Relaxed point defects in CuAlSTe (I212121)

Each is one defect in a periodic cell, named by the atoms that it adds and removes. Nearby atoms may have rearranged, and its site needn't be the most stable one. Unless it was free, the lattice is the bulk crystal's, which may come from another functional.

One S vacancy (Al12Cu12S11Te12, charge -2), loosely relaxed in r2SCAN+rVV10:
47
Lattice="8.4929 2.8279 5.5804 8.4929 -2.8279 -5.5804 0 11.3117 0" pbc="T T T"
Cu 8.49 1.365 -3.883
Al 10.853 -1.298 -3.626
Cu 8.956 6.942 -3.49
S 6.931 5.633 -2.869
S 12.684 0.07 -2.76
S 4.3 2.829 -2.796
S 10 2.829 -2.795
S 4.298 8.485 -2.794
S 6.935 0.019 -2.72
Cu 8.973 10.004 -2.097
Al 10.843 6.957 -1.969
Cu 2.843 4.356 -1.785
Cu 8.491 4.296 -1.704
Cu 14.177 4.271 -1.681
Al 5.689 7.086 -1.598
Cu 2.926 9.939 -1.587
Al 5.536 1.385 -1.465
Al 11.353 1.434 -1.538
Cu 14.185 9.967 -1.536
Te 12.562 8.446 -0.234
Te 7.24 8.623 -0.204
Te 1.446 3.026 -0.1
Te 7.08 2.887 -0.024
Te 12.787 2.904 0.033
Te 4.292 5.582 -0.04
Te 15.575 5.598 0.012
Te 1.411 8.526 -0.038
Te 9.91 11.27 0.024
Te 9.939 5.461 0.093
Te 15.734 11.178 0.195
Te 4.071 11.353 0.22
Al 14.025 7.098 1.45
Al 8.471 7.035 1.482
Al 2.857 7.053 1.526
Cu 5.691 9.831 1.528
Al 8.472 1.411 1.592
Al 14.183 1.398 1.589
Cu 11.42 9.858 1.575
Cu 5.688 4.219 1.67
Cu 11.336 4.128 1.779
S 4.188 8.418 2.748
S 9.779 8.516 2.688
S 7.135 5.657 2.786
S 7.102 11.313 2.784
S 9.777 2.795 2.881
Al 8.472 9.9 3.974
Al 8.472 4.278 4.087

One S vacancy (Al12Cu12S11Te12, charge -1, atomic moments summing to 0.6 μB), relaxed in r2SCAN+rVV10:
47
Lattice="8.4929 2.8279 5.5804 8.4929 -2.8279 -5.5804 0 11.3117 0" pbc="T T T"
Cu 8.409 1.413 -3.875
Al 11.021 -1.383 -3.767
Cu 9.456 7.708 -3.686
S 6.84 5.561 -2.866
S 12.687 0.013 -2.764
S 9.98 2.829 -2.795
S 4.27 8.484 -2.795
S 6.841 0.095 -2.726
Cu 9.459 9.261 -1.9
Al 11.02 7.037 -1.825
Cu 8.409 4.245 -1.715
Cu 14.156 4.252 -1.695
Cu 2.77 4.35 -1.7
Al 11.345 1.421 -1.58
Al 5.655 7.047 -1.626
Cu 2.842 9.889 -1.616
Al 5.48 1.441 -1.521
Cu 14.224 9.944 -1.539
Te 7.254 8.601 -0.256
Te 12.601 8.498 -0.158
Te 9.877 11.209 -0.101
Te 7.026 2.888 -0.019
Te 12.754 2.885 -0.004
Te 1.39 2.994 -0.014
Te 9.88 5.495 0.005
Te 4.258 5.597 -0.008
Te 15.516 5.592 0.009
Te 1.383 8.589 0.091
Te 4.11 11.299 0.146
Te 15.748 11.2 0.246
Al 8.44 1.372 1.516
Al 13.973 7.042 1.508
Al 8.474 7.067 1.502
Cu 5.73 9.853 1.534
Al 14.149 1.436 1.616
Al 2.85 7.063 1.568
Cu 11.337 9.909 1.604
Cu 11.266 4.135 1.685
Cu 5.664 4.231 1.683
S 9.762 2.764 2.815
S 7.146 5.655 2.784
S 12.644 5.656 2.784
S 4.193 8.469 2.753
S 9.76 8.552 2.753
S 7.106 11.312 2.786
Al 8.476 4.248 4.07
Al 8.439 9.941 4.057

One Te vacancy (Al12Cu12S12Te11, charge +2), loosely relaxed in r2SCAN+rVV10:
47
Lattice="8.4929 2.8279 5.5804 8.4929 -2.8279 -5.5804 0 11.3117 0" pbc="T T T"
Cu 8.626 6.919 -3.79
Cu 8.267 1.698 -3.531
S 10.047 2.813 -2.759
S 6.988 5.651 -2.779
S 12.64 5.699 -2.818
S 4.312 8.471 -2.794
S 6.972 0.022 -2.715
S 12.75 0.079 -2.728
S 10.008 8.47 -2.691
Cu 8.524 4.251 -1.736
Al 5.617 1.498 -1.583
Cu 14.034 4.327 -1.635
Cu 8.431 9.869 -1.607
Cu 14.474 10.17 -1.595
Al 11.319 1.403 -1.478
Al 5.589 7.007 -1.532
Al 11.357 7.05 -1.474
Te 3.951 0.105 -0.173
Te 12.915 8.609 -0.071
Te 7.145 2.872 -0.038
Te 12.723 2.922 0.045
Te 4.218 5.409 0.041
Te 15.664 5.457 -0.02
Te 9.871 5.589 0.018
Te 1.432 8.515 -0.01
Te 6.901 8.624 0.016
Te 9.977 11.099 -0.004
Te 15.877 11.412 0.204
Al 8.528 1.283 1.472
Al 2.866 7.039 1.547
Al 14.251 7.033 1.494
Al 8.424 7.129 1.484
Al 14.142 1.441 1.59
Cu 5.393 10.146 1.575
Cu 5.878 4.203 1.7
Cu 11.268 4.237 1.672
Cu 11.434 9.753 1.692
Al 3.293 1.066 2.033
S 9.741 2.791 2.707
S 12.799 5.695 2.696
S 9.768 8.5 2.741
S 7.078 5.818 2.826
S 7.111 11.324 2.76
Al 7.838 3.791 3.431
Cu 11.561 7.421 3.516
Cu 11.203 12.63 3.788
Al 8.463 9.904 4.014

One Te vacancy (Al12Cu12S12Te11, charge -2), loosely relaxed in r2SCAN+rVV10:
47
Lattice="8.4929 2.8279 5.5804 8.4929 -2.8279 -5.5804 0 11.3117 0" pbc="T T T"
Al 10.807 -0.884 -3.977
Cu 9.119 0.828 -3.933
Cu 8.474 7.141 -3.932
S 6.971 -0.007 -2.762
S 4.36 2.835 -2.782
S 10.001 2.837 -2.781
S 12.679 5.643 -2.792
S 7.012 5.658 -2.808
S 4.326 8.465 -2.829
S 12.702 0.016 -2.739
S 9.972 8.478 -2.742
Cu 2.904 9.935 -1.663
Al 11.338 1.399 -1.576
Cu 8.521 4.259 -1.636
Cu 14.211 4.258 -1.628
Al 5.538 6.949 -1.577
Al 11.363 7.117 -1.585
Cu 8.415 9.827 -1.631
Cu 14.339 10.081 -1.596
Al 5.609 1.378 -1.523
Te 15.847 0.231 -0.067
Te 3.985 5.373 -0.136
Te 7.09 2.879 0.009
Te 12.719 2.909 0.023
Te 9.912 5.66 0.012
Te 12.924 8.531 -0.03
Te 1.427 8.572 -0.002
Te 6.868 8.553 -0.007
Te 9.89 11.197 -0.013
Te 3.964 0.216 0.094
Te 15.825 5.361 0.1
Al 14.206 1.405 1.539
Al 14.287 6.942 1.544
Al 2.846 7.033 1.543
Al 8.385 7.112 1.54
Al 8.521 1.405 1.601
Cu 5.591 4.28 1.613
Cu 11.376 9.835 1.589
Cu 5.481 10.063 1.602
Cu 11.286 4.283 1.702
S 7.105 5.671 2.723
S 9.793 8.486 2.734
S 9.852 2.797 2.79
S 7.141 11.289 2.802
Cu 10.686 6.491 3.921
Al 9.01 4.772 3.987
Al 8.494 9.859 4.035

One Te vacancy (Al12Cu12S12Te11, charge +1, atomic moments summing to 0.5 μB), loosely relaxed in r2SCAN+rVV10:
47
Lattice="8.4929 2.8279 5.5804 8.4929 -2.8279 -5.5804 0 11.3117 0" pbc="T T T"
Cu 8.627 6.933 -3.789
Cu 8.294 1.65 -3.576
S 10.031 2.79 -2.767
S 12.632 5.643 -2.809
S 7.018 5.658 -2.759
S 4.322 8.452 -2.802
S 6.969 0.022 -2.71
S 12.764 0.094 -2.735
S 9.97 8.473 -2.696
Cu 2.741 9.798 -1.792
Cu 8.536 4.231 -1.712
Al 5.586 1.476 -1.583
Cu 14.044 4.294 -1.625
Cu 8.411 9.83 -1.592
Cu 14.512 10.202 -1.551
Al 11.338 1.383 -1.507
Al 5.611 7.021 -1.521
Al 11.381 7.099 -1.523
Te 3.816 0.231 -0.245
Te 7.138 2.85 -0.046
Te 12.702 2.908 0.048
Te 4.21 5.421 0.021
Te 15.668 5.48 -0.026
Te 9.88 5.625 0.004
Te 1.433 8.509 -0.013
Te 12.938 8.605 -0.049
Te 9.963 11.107 -0.025
Te 6.831 8.67 0.059
Te 15.919 0.155 0.222
Al 8.531 1.29 1.471
Al 2.851 7.019 1.548
Al 14.269 7.052 1.515
Al 8.403 7.15 1.461
Al 14.141 1.441 1.596
Cu 5.233 10.266 1.599
Cu 5.868 4.202 1.678
Cu 11.248 4.247 1.665
Cu 11.421 9.765 1.661
Al 3.56 12.138 2.268
S 9.736 2.794 2.696
S 12.81 5.701 2.674
S 9.776 8.491 2.728
S 7.081 5.821 2.8
S 7.13 11.328 2.768
Al 7.793 3.765 3.393
Cu 11.555 7.403 3.499
Al 8.479 9.902 3.998

One Te vacancy (Al12Cu12S12Te11, charge -1, atomic moments summing to 0.6 μB), loosely relaxed in r2SCAN+rVV10:
47
Lattice="8.4929 2.8279 5.5804 8.4929 -2.8279 -5.5804 0 11.3117 0" pbc="T T T"
Cu 9.302 0.841 -4.604
Cu 8.483 7.147 -3.925
S 6.964 -0.044 -2.781
S 4.369 2.812 -2.753
S 9.995 2.752 -2.848
S 7.016 5.653 -2.806
S 12.663 5.656 -2.794
S 4.281 8.454 -2.812
S 9.972 8.571 -2.801
S 12.672 0.026 -2.749
Cu 8.56 4.217 -1.673
Cu 2.858 9.962 -1.662
Cu 14.188 4.271 -1.643
Al 5.538 6.95 -1.595
Al 11.344 7.164 -1.614
Cu 8.417 9.844 -1.63
Cu 14.296 10.039 -1.619
Al 5.665 1.371 -1.539
Al 11.33 1.41 -1.534
Cu 2.052 3.724 -1.138
Te 15.777 0.185 -0.056
Te 4.023 5.382 -0.092
Te 7.121 2.892 0.014
Te 12.717 2.927 0.027
Te 9.916 5.67 -0.028
Te 6.872 8.55 -0.017
Te 12.906 8.525 -0.021
Te 1.423 8.574 0.006
Te 9.885 11.202 0.027
Te 4.034 0.161 0.08
Te 15.797 5.369 0.085
Al 2.481 1.89 1.486
Al 8.4 7.112 1.513
Al 14.154 1.393 1.568
Al 8.545 1.46 1.636
Cu 5.627 4.26 1.64
Al 14.265 6.939 1.574
Al 2.834 7.033 1.559
Cu 11.342 9.783 1.621
Cu 5.526 10.035 1.633
Cu 11.308 4.312 1.695
S 7.125 5.686 2.747
S 9.842 2.916 2.848
S 9.796 8.421 2.796
S 7.162 11.306 2.805
Al 8.497 9.864 4.033
Al 8.847 4.752 4.107

One Al vacancy (Al11Cu12S12Te12, charge -3), loosely relaxed in r2SCAN+rVV10:
47
Lattice="8.4929 2.8279 5.5804 8.4929 -2.8279 -5.5804 0 11.3117 0" pbc="T T T"
Cu 8.383 1.474 -3.936
Cu 8.62 6.969 -3.95
S 6.997 -0.034 -2.753
S 12.607 0.055 -2.798
S 4.315 2.781 -2.8
S 10 2.846 -2.815
S 6.949 5.66 -2.831
S 12.694 5.655 -2.783
S 4.32 8.469 -2.771
S 10.001 8.478 -2.772
Cu 8.492 4.285 -1.754
Cu 2.856 4.188 -1.706
Cu 14.131 9.993 -1.74
Al 5.648 1.399 -1.558
Cu 14.257 4.33 -1.577
Al 11.372 7.069 -1.561
Cu 2.744 9.841 -1.589
Cu 8.522 9.892 -1.603
Al 11.277 1.45 -1.539
Al 5.665 7.048 -1.542
Te 7.083 2.937 -0.066
Te 15.7 5.733 -0.07
Te 1.301 8.395 -0.106
Te 1.396 2.912 0.036
Te 12.787 2.9 -0.007
Te 4.242 5.58 0.027
Te 9.91 5.57 -0.046
Te 7.097 8.523 0.041
Te 12.765 8.57 -0.014
Te 4.215 11.216 -0.015
Te 15.586 11.217 0.036
Te 9.911 11.262 0.067
Al 14.193 6.96 1.48
Al 2.784 7.192 1.495
Al 2.823 1.409 1.563
Al 8.357 1.393 1.606
Al 14.159 1.387 1.585
Cu 11.307 4.202 1.646
Al 8.625 7.099 1.628
Cu 5.702 4.255 1.668
Cu 11.314 9.794 1.711
Cu 5.697 9.956 1.694
S 9.783 2.825 2.779
S 7.193 5.662 2.8
S 9.899 8.403 2.836
S 7.061 11.412 2.797
Al 8.49 4.238 4.042

One Al vacancy (Al11Cu12S12Te12, charge -2, atomic moments summing to 0.7 μB), relaxed in r2SCAN+rVV10:
47
Lattice="8.4929 2.8279 5.5804 8.4929 -2.8279 -5.5804 0 11.3117 0" pbc="T T T"
Cu 8.41 1.453 -3.939
Cu 8.597 6.987 -3.943
S 7.014 -0.02 -2.758
S 12.616 0.054 -2.809
S 4.345 2.776 -2.829
S 9.985 2.838 -2.789
S 6.964 5.681 -2.803
S 12.681 5.661 -2.803
S 4.308 8.48 -2.774
S 9.992 8.467 -2.768
Cu 2.879 4.18 -1.74
Cu 8.469 4.269 -1.719
Cu 14.127 9.99 -1.745
Al 5.63 1.372 -1.558
Cu 14.297 4.375 -1.605
Cu 2.67 9.788 -1.608
Cu 8.542 9.914 -1.599
Al 11.313 1.46 -1.539
Al 5.664 7.079 -1.53
Al 11.36 7.06 -1.55
Te 7.054 2.904 -0.056
Te 15.794 5.785 -0.06
Te 1.193 8.327 -0.083
Te 1.428 2.905 0.023
Te 12.827 2.952 -0.012
Te 4.237 5.585 0.012
Te 9.902 5.556 -0.035
Te 7.111 8.547 0.041
Te 12.767 8.564 -0.018
Te 4.157 11.165 -0.025
Te 15.573 11.222 0.03
Te 9.942 11.281 0.067
Al 14.202 7.021 1.506
Al 2.781 7.136 1.517
Al 2.816 1.402 1.572
Al 8.354 1.377 1.597
Al 14.17 1.399 1.584
Al 8.629 7.108 1.622
Cu 11.3 4.196 1.653
Cu 5.701 4.27 1.664
Cu 11.309 9.787 1.707
Cu 5.693 9.966 1.678
S 9.778 2.813 2.777
S 7.197 5.671 2.795
S 9.903 8.403 2.843
S 7.054 11.403 2.798
Al 8.491 4.243 4.044

One interstitial S atom (Al12Cu12S13Te12, charge -2), loosely relaxed in r2SCAN+rVV10:
49
Lattice="8.4929 2.8279 5.5804 8.4929 -2.8279 -5.5804 0 11.3117 0" pbc="T T T"
Cu 7.895 1.126 -4.261
Cu 8.547 7.147 -3.908
S 7.491 2.829 -2.788
S 10.457 2.826 -2.792
S 6.881 5.95 -2.839
S 10.061 8.484 -2.791
S 6.883 -0.294 -2.742
S 12.726 -0.132 -2.653
Cu 13.973 4.032 -1.973
Al 5.877 1.632 -1.688
Cu 8.544 9.819 -1.671
Cu 2.774 4.223 -1.649
Al 11.389 7.058 -1.568
Al 5.572 7.211 -1.575
Cu 14.209 9.708 -1.61
Al 11.486 1.389 -1.536
Cu 2.803 9.917 -1.528
Cu 7.887 4.534 -1.312
Te 15.361 5.537 -0.44
Te 9.872 0.001 -0.051
Te 4.315 0.051 -0.089
Te 9.883 5.508 -0.13
Te 4.298 5.584 -0.065
Te 1.379 8.483 0.049
Te 7.078 8.589 0.033
Te 15.573 11.205 -0.031
Te 12.79 2.898 0.063
Te 1.389 2.977 0.129
Te 12.803 8.434 0.087
Te 6.865 2.947 0.446
Al 8.555 7.043 1.488
Al 2.995 7.093 1.536
Cu 11.294 9.878 1.528
Al 14.066 1.273 1.574
Al 2.896 1.425 1.565
Al 8.554 1.488 1.612
Cu 11.268 4.26 1.649
Cu 5.717 10.087 1.61
Al 14.37 6.852 1.688
Cu 5.478 4.455 1.976
S 9.895 8.452 2.711
S 4.234 8.614 2.652
S 7.284 5.656 2.79
S 12.678 5.656 2.79
S 7.285 11.311 2.79
S 12.615 11.312 2.789
S 9.896 2.858 2.87
Al 8.551 9.821 3.969
Al 8.555 4.267 4.092

One interstitial S atom (Al12Cu12S13Te12, charge -1, atomic moments summing to 0.8 μB), relaxed in r2SCAN+rVV10:
49
Lattice="8.4929 2.8279 5.5804 8.4929 -2.8279 -5.5804 0 11.3117 0" pbc="T T T"
Cu 7.971 1.184 -4.211
Cu 8.549 7.158 -3.919
S 7.378 2.828 -2.79
S 10.397 2.827 -2.79
S 6.909 5.93 -2.841
S 10.059 8.484 -2.79
S 6.909 -0.275 -2.74
S 12.741 -0.101 -2.695
Cu 14.021 4.059 -1.907
Al 5.785 1.585 -1.682
Cu 8.546 9.808 -1.66
Cu 2.751 4.245 -1.643
Al 11.382 7.056 -1.572
Al 5.595 7.193 -1.557
Cu 14.188 9.725 -1.627
Cu 2.82 9.899 -1.556
Al 11.485 1.399 -1.548
Cu 7.967 4.472 -1.368
Te 15.403 5.572 -0.376
Te 4.297 0.033 -0.073
Te 9.897 -0.016 -0.057
Te 9.877 5.532 -0.105
Te 4.291 5.572 -0.056
Te 7.076 8.593 0.043
Te 15.572 11.197 -0.042
Te 12.782 2.911 0.057
Te 1.385 2.953 0.104
Te 1.405 8.5 0.055
Te 12.785 8.452 0.075
Te 6.905 2.914 0.377
Al 2.992 7.084 1.548
Al 8.546 7.069 1.513
Al 14.089 1.288 1.556
Al 2.889 1.427 1.571
Al 8.572 1.449 1.605
Cu 11.244 4.239 1.644
Cu 11.311 9.898 1.557
Cu 5.698 10.07 1.628
Al 14.278 6.899 1.682
Cu 5.528 4.426 1.91
S 9.892 8.476 2.722
S 4.248 8.584 2.695
S 7.275 5.656 2.79
S 12.621 5.656 2.79
S 7.26 11.312 2.79
S 12.67 11.312 2.79
S 9.892 2.834 2.859
Al 8.573 9.864 3.974
Al 8.545 4.241 4.067

One interstitial Te atom (Al12Cu12S12Te13, charge -2), loosely relaxed in r2SCAN+rVV10:
49
Lattice="8.4929 2.8279 5.5804 8.4929 -2.8279 -5.5804 0 11.3117 0" pbc="T T T"
Cu 8.561 6.843 -4.041
Cu 8.485 1.561 -3.949
S 9.911 8.366 -2.904
S 7.208 -0.023 -2.832
S 12.424 -0.04 -2.82
S 7.028 5.642 -2.812
S 12.59 5.632 -2.813
S 4.448 2.493 -2.659
S 9.914 2.9 -2.75
Al 5.342 6.885 -1.794
Cu 14.183 4.323 -1.68
Cu 8.503 9.725 -1.712
Cu 2.874 9.902 -1.734
Al 11.209 1.415 -1.567
Cu 8.569 4.428 -1.602
Al 11.328 7.129 -1.602
Al 5.827 1.208 -1.499
Cu 3.461 3.786 -1.085
Te 13.045 8.631 -0.5
Te 6.869 8.457 -0.251
Te 1.458 8.382 -0.197
Te 12.716 2.918 -0.104
Te 7.183 2.862 -0.032
Te 1.373 2.989 -0.026
Te 9.876 11.121 -0.048
Te 4.216 11.185 0.031
Te 15.675 11.217 -0.049
Te 9.955 5.719 0.127
Te 15.316 5.681 0.225
Te 4.555 5.499 0.444
Cu 11.946 10.334 1.038
Al 14.326 1.567 1.412
Al 8.038 6.94 1.442
Al 2.696 1.374 1.484
Al 8.583 1.381 1.52
Al 2.826 6.986 1.542
Cu 5.645 9.757 1.602
Cu 11.375 4.201 1.667
Al 13.821 7.236 1.749
Cu 5.789 3.778 1.923
S 7.083 11.389 2.601
S 12.958 11.616 2.611
S 9.877 2.805 2.753
Te 11.723 8.482 2.762
S 7.036 5.44 2.862
S 8.798 8.262 2.962
Cu 5.836 13.07 3.549
Al 8.576 4.232 3.984
Al 8.056 9.956 4.072

One interstitial Te atom (Al12Cu12S12Te13, charge -1, atomic moments summing to 0.7 μB), relaxed in r2SCAN+rVV10:
49
Lattice="8.4929 2.8279 5.5804 8.4929 -2.8279 -5.5804 0 11.3117 0" pbc="T T T"
Cu 8.583 6.872 -4.064
Cu 8.5 1.545 -3.952
S 9.907 8.376 -2.896
S 4.487 8.809 -2.932
S 7.227 -0.023 -2.825
S 12.407 -0.032 -2.82
S 9.912 2.88 -2.75
S 7.106 5.629 -2.817
S 12.577 5.631 -2.821
S 4.477 2.462 -2.704
Al 5.464 6.925 -1.807
Cu 14.123 4.302 -1.687
Cu 8.506 9.727 -1.7
Cu 2.86 9.92 -1.732
Cu 8.588 4.381 -1.579
Al 11.292 7.1 -1.602
Al 5.839 1.195 -1.491
Al 11.186 1.402 -1.541
Cu 3.466 3.714 -1.123
Te 12.988 8.604 -0.411
Te 1.451 8.387 -0.209
Te 6.873 8.467 -0.215
Te 12.703 2.903 -0.094
Te 1.356 2.976 -0.055
Te 7.164 2.863 -0.017
Te 9.85 11.113 -0.003
Te 4.21 11.188 0.025
Te 15.659 11.224 -0.047
Te 9.95 5.699 0.141
Te 15.35 5.635 0.16
Te 4.504 5.489 0.356
Cu 11.961 10.39 1.069
Al 14.335 1.584 1.421
Al 2.687 1.369 1.477
Al 2.799 6.991 1.538
Al 8.07 6.958 1.464
Al 8.529 1.374 1.554
Cu 5.622 9.783 1.618
Cu 11.358 4.171 1.669
Al 13.946 7.172 1.753
Cu 5.741 3.827 1.901
S 7.006 11.407 2.659
S 9.844 2.803 2.756
S 6.996 5.49 2.847
S 8.931 8.404 2.812
Te 11.864 8.472 2.768
Cu 5.747 13.069 3.616
Al 8.528 4.234 3.96
Al 8.07 9.949 4.049

One interstitial Al atom (Al13Cu12S12Te12, charge +3), loosely relaxed in r2SCAN+rVV10:
49
Lattice="8.4929 2.8279 5.5804 8.4929 -2.8279 -5.5804 0 11.3117 0" pbc="T T T"
Cu 8.592 7.164 -4.011
Cu 8.424 1.483 -3.87
S 6.904 5.618 -2.881
S 6.974 0.038 -2.768
S 9.988 2.8 -2.774
S 12.657 5.638 -2.811
S 4.263 8.495 -2.777
S 9.982 8.505 -2.785
S 12.7 -0.04 -2.73
S 4.184 2.675 -2.691
Cu 8.467 4.243 -1.74
Cu 14.215 4.33 -1.683
Cu 8.494 9.946 -1.702
Cu 2.863 10.001 -1.689
Cu 2.824 4.216 -1.621
Al 11.289 7.017 -1.625
Al 5.65 1.376 -1.461
Al 11.357 1.418 -1.519
Al 5.615 7.125 -1.531
Cu 14.174 9.893 -1.53
Te 1.457 8.523 -0.075
Te 15.57 0.09 0.032
Te 7.05 2.972 -0.006
Te 12.791 2.962 -0.03
Te 9.894 5.543 -0.049
Te 4.248 5.566 -0.003
Te 15.561 5.723 0.018
Te 7.087 8.599 -0.034
Te 9.895 11.243 0.001
Te 1.358 2.962 0.059
Te 12.66 8.518 0.064
Al 15.569 8.623 0.126
Te 4.238 11.204 0.081
Al 8.484 1.466 1.513
Al 8.461 7.033 1.474
Al 2.828 1.449 1.561
Cu 11.277 4.169 1.623
Al 2.839 7.007 1.603
Al 14.049 1.501 1.658
Cu 5.636 4.236 1.722
Al 13.914 6.922 1.721
Cu 5.694 9.857 1.705
Cu 11.274 9.944 1.694
S 9.887 8.377 2.712
S 9.812 2.823 2.79
S 7.143 5.689 2.784
S 7.174 11.292 2.814
Al 8.62 9.814 3.846
Al 8.569 4.331 3.951

One interstitial Al atom (Al13Cu12S12Te12, charge +2, atomic moments summing to 0.6 μB), loosely relaxed in r2SCAN+rVV10:
49
Lattice="8.4929 2.8279 5.5804 8.4929 -2.8279 -5.5804 0 11.3117 0" pbc="T T T"
Cu 8.634 7.206 -4.005
Cu 8.47 1.392 -3.859
S 6.924 5.627 -2.867
S 6.958 0.019 -2.759
S 12.665 0.015 -2.757
S 9.97 2.816 -2.786
S 12.664 5.634 -2.794
S 4.275 8.481 -2.782
S 10.008 8.536 -2.763
S 4.199 2.714 -2.723
Cu 8.466 4.263 -1.739
Cu 14.186 4.26 -1.688
Cu 8.485 9.942 -1.688
Cu 2.878 9.982 -1.684
Cu 2.828 4.242 -1.649
Al 11.303 7.03 -1.605
Cu 14.139 9.946 -1.579
Al 5.637 1.396 -1.486
Al 11.311 1.426 -1.532
Al 5.633 7.098 -1.545
Te 15.565 0.11 0.028
Te 1.401 2.939 0.031
Te 12.738 2.944 -0.02
Te 7.064 2.956 -0.016
Te 4.256 5.564 -0.004
Te 9.888 5.558 -0.042
Te 15.567 5.556 0.031
Te 1.489 8.537 -0.042
Te 7.078 8.587 -0.031
Te 9.894 11.234 0.005
Te 12.656 8.535 0.052
Al 15.569 8.691 0.111
Te 4.252 11.21 0.073
Al 8.466 1.435 1.519
Al 8.478 7.063 1.498
Al 2.844 1.451 1.559
Al 14.039 1.494 1.647
Al 13.987 6.91 1.638
Al 2.852 7.016 1.596
Cu 5.659 4.239 1.704
Cu 11.253 4.183 1.65
Cu 5.691 9.858 1.709
Cu 11.272 9.927 1.704
S 9.807 2.799 2.795
S 7.16 5.675 2.77
S 9.847 8.428 2.757
S 7.149 11.314 2.806
Al 8.572 4.319 3.948
Al 8.532 9.82 3.965

S in place of one Cu atom (Al12Cu11S13Te12, charge +1), loosely relaxed in r2SCAN+rVV10:
48
Lattice="8.4929 2.8279 5.5804 8.4929 -2.8279 -5.5804 0 11.3117 0" pbc="T T T"
Cu 8.476 1.226 -3.893
Cu 8.572 7.054 -3.854
S 6.38 0.269 -3.085
S 12.641 -0.02 -2.762
S 9.94 2.791 -2.818
S 7.039 5.654 -2.757
S 4.288 8.436 -2.732
S 10.111 8.358 -2.72
S 8.14 -0.626 -2.509
Cu 8.529 4.24 -1.664
Al 11.192 1.317 -1.563
Cu 14.194 4.17 -1.646
Cu 2.885 4.418 -1.631
Cu 2.821 9.902 -1.636
Cu 14.205 9.945 -1.633
Al 11.446 6.985 -1.549
Al 5.77 7.129 -1.53
Al 5.444 1.579 -1.409
Te 12.607 2.884 -0.106
Te 7.226 8.712 -0.105
Te 1.51 2.909 -0.015
Te 7.143 2.858 0.018
Te 15.583 5.52 0.045
Te 9.941 5.563 0.015
Te 1.435 8.527 0.03
Te 12.832 8.521 0.009
Te 15.637 11.252 0.046
Te 4.371 5.604 0.05
Te 4.243 11.192 0.054
Te 10.016 11.098 0.166
Al 13.901 1.281 1.396
Al 8.491 7.098 1.494
Al 2.833 1.334 1.642
Al 8.549 1.33 1.599
Al 2.853 7.022 1.581
Al 14.192 7.062 1.629
Cu 5.711 4.171 1.713
Cu 11.307 4.199 1.69
Cu 5.75 9.833 1.665
Cu 11.428 9.713 1.788
S 9.834 2.809 2.823
S 7.176 5.666 2.763
S 12.7 5.734 2.802
S 4.265 8.403 2.776
S 9.787 8.453 2.831
S 7.148 11.292 2.84
Al 8.513 4.27 4.002
Al 8.49 9.886 4.067

S in place of one Al atom (Al11Cu12S13Te12, charge +1), loosely relaxed in r2SCAN+rVV10:
48
Lattice="8.4929 2.8279 5.5804 8.4929 -2.8279 -5.5804 0 11.3117 0" pbc="T T T"
Cu 8.494 1.409 -3.894
Cu 8.527 7.056 -3.908
S 4.419 2.773 -2.883
S 7.043 -0.024 -2.755
S 12.548 0.099 -2.829
S 9.954 2.869 -2.795
S 6.993 5.712 -2.765
S 12.669 5.674 -2.811
S 4.335 8.51 -2.779
S 9.993 8.455 -2.771
Cu 8.481 4.289 -1.699
Cu 14.159 4.279 -1.67
Cu 2.772 9.881 -1.676
Cu 14.029 10.134 -1.7
Al 5.684 1.386 -1.56
Cu 3.01 4.072 -1.635
Cu 8.559 9.876 -1.626
Al 11.248 1.45 -1.526
Al 5.672 7.132 -1.508
Al 11.348 7.055 -1.538
Te 7.057 2.946 -0.05
Te 1.358 8.567 -0.059
Te 1.42 2.893 -0.003
Te 12.757 2.922 -0.005
Te 9.928 5.54 0.002
Te 15.622 5.512 -0.014
Te 4.241 5.603 0.004
Te 12.759 8.596 -0.014
Te 4.204 11.209 -0.029
Te 15.578 11.238 0.019
Te 7.097 8.616 0.08
Te 9.89 11.257 0.094
Al 8.481 7.003 1.532
Al 14.206 7.133 1.542
Al 2.814 1.403 1.562
Al 8.343 1.421 1.604
Al 14.185 1.428 1.571
Al 2.816 7.106 1.553
Cu 5.666 4.236 1.661
Cu 11.323 4.201 1.687
Cu 11.344 9.84 1.703
Cu 5.659 10.017 1.712
S 9.786 2.827 2.766
S 7.14 5.645 2.798
S 10.091 8.218 2.765
S 6.909 11.546 2.818
S 8.728 9.498 3.838
Al 8.49 4.23 4.02

Te in place of one Cu atom (Al12Cu11S12Te13, charge +3), loosely relaxed in r2SCAN+rVV10:
48
Lattice="8.4929 2.8279 5.5804 8.4929 -2.8279 -5.5804 0 11.3117 0" pbc="T T T"
Cu 8.447 1.34 -3.877
Cu 8.528 7.09 -3.876
S 6.59 0.266 -2.93
S 12.734 -0.003 -2.752
S 9.946 2.819 -2.823
S 7.011 5.661 -2.785
S 10.327 8.211 -2.846
Te 8.479 9.955 -2.264
Al 11.318 1.425 -1.651
Cu 14.195 4.152 -1.658
Cu 8.516 4.266 -1.704
Cu 2.785 9.889 -1.665
Cu 2.815 4.41 -1.624
Al 5.595 7.029 -1.644
Cu 14.242 9.907 -1.644
Al 5.458 1.609 -1.452
Al 11.56 6.904 -1.426
Te 7.105 2.947 -0.016
Te 12.613 2.931 -0.039
Te 15.545 5.524 0.025
Te 9.913 5.555 -0.001
Te 7.003 8.524 -0.023
Te 1.394 8.563 0.01
Te 12.821 8.589 0.03
Te 4.267 11.176 -0.029
Te 9.958 11.229 0.016
Te 1.484 2.923 0.092
Te 4.304 5.584 0.07
Te 15.595 11.287 0.082
Al 13.952 1.402 1.489
Al 2.991 1.381 1.566
Al 8.436 1.442 1.579
Al 8.527 7.036 1.56
Al 2.814 7.075 1.562
Al 14.167 7.059 1.597
Cu 5.726 4.22 1.722
Cu 11.278 4.255 1.731
Cu 11.297 9.786 1.689
Cu 5.686 9.91 1.705
S 9.821 2.807 2.808
S 7.199 5.637 2.806
S 12.678 5.768 2.806
S 4.287 8.389 2.776
S 9.767 8.491 2.809
S 7.152 11.307 2.802
S 12.711 11.285 2.775
Al 8.552 4.26 4.048
Al 8.45 9.89 4.071
